Relaxed point defects in CoGe2 (Cmce)

Each is one defect in a periodic cell, named by the atoms that it adds and removes. Nearby atoms may have rearranged, and its site needn't be the most stable one. Unless it was free, the lattice is the bulk crystal's, which may come from another functional.

Bi in place of one Ge atom (BiCo24Ge47), relaxed in r2SCAN:
72
Lattice="10.7929 0 0 -5.3964 8.3997 5.6073 0 16.7995 22.429" pbc="T T T"
Ge 5.515 0.87 0.871
Bi 2.701 1.403 1.403
Ge 8.098 1.404 1.403
Co 9.512 2.804 2.81
Co 1.213 2.878 2.882
Ge -0.017 4.742 3.697
Ge 2.703 4.229 4.226
Ge 8.091 4.21 4.204
Ge 5.395 4.713 4.72
Co -1.251 5.591 5.602
Co 1.261 5.609 5.619
Ge 5.388 6.47 6.484
Ge 8.098 6.882 7.01
Ge 2.702 6.99 7.01
Ge 0.014 6.47 7.536
Ge 5.283 9.27 7.542
Co 1.29 8.401 8.416
Co -1.203 8.329 8.483
Ge 5.403 7.512 9.303
Ge -0.001 10.307 9.299
Ge 2.696 9.811 9.819
Ge -2.699 9.817 9.921
Ge 5.383 10.32 10.346
Co 4.138 8.401 11.216
Co -1.247 11.206 11.231
Co 1.265 11.203 11.209
Ge 0.012 9.29 12.105
Ge 5.396 12.087 12.102
Ge 2.702 9.793 12.618
Ge 8.098 9.787 12.617
Ge -2.695 12.595 12.618
Ge 2.702 12.565 12.617
Ge 0.008 12.087 13.133
Co 4.138 11.203 14.026
Co 6.65 11.206 14.004
Co -1.254 14.009 14.009
Co 1.258 13.991 14.026
Ge 5.405 13.112 14.908
Ge 2.709 12.61 15.424
Ge 8.097 12.629 15.402
Ge -2.684 15.413 15.417
Ge 2.707 15.394 15.435
Ge 0.025 13.141 15.931
Ge 5.422 15.912 15.963
Co 4.144 13.986 16.833
Co 6.657 14.018 16.816
Co 1.256 16.793 16.83
Ge 0.008 14.887 17.709
Ge 2.702 15.382 18.225
Ge 8.098 15.423 18.225
Ge 5.396 14.887 18.741
Ge -0.004 17.69 18.737
Co 4.147 16.793 19.618
Co 6.661 16.802 19.628
Ge -0.018 15.912 20.487
Ge 5.417 18.72 20.496
Ge 2.707 18.217 20.921
Ge -2.69 18.212 21.024
Ge 0.008 18.707 21.543
Co 9.511 16.8 22.425
Co 6.685 19.604 22.426
Co 4.191 19.677 22.354
Ge 0.009 20.486 23.328
Ge -2.695 20.993 23.833
Ge 2.702 21.115 23.832
Ge 5.394 20.486 24.337
Co -4.137 22.386 25.224
Co 4.143 22.418 25.241
Ge -2.7 23.794 26.622
Ge 2.691 23.813 26.64
Ge -0.001 24.312 27.147
Co -4.186 25.129 27.967
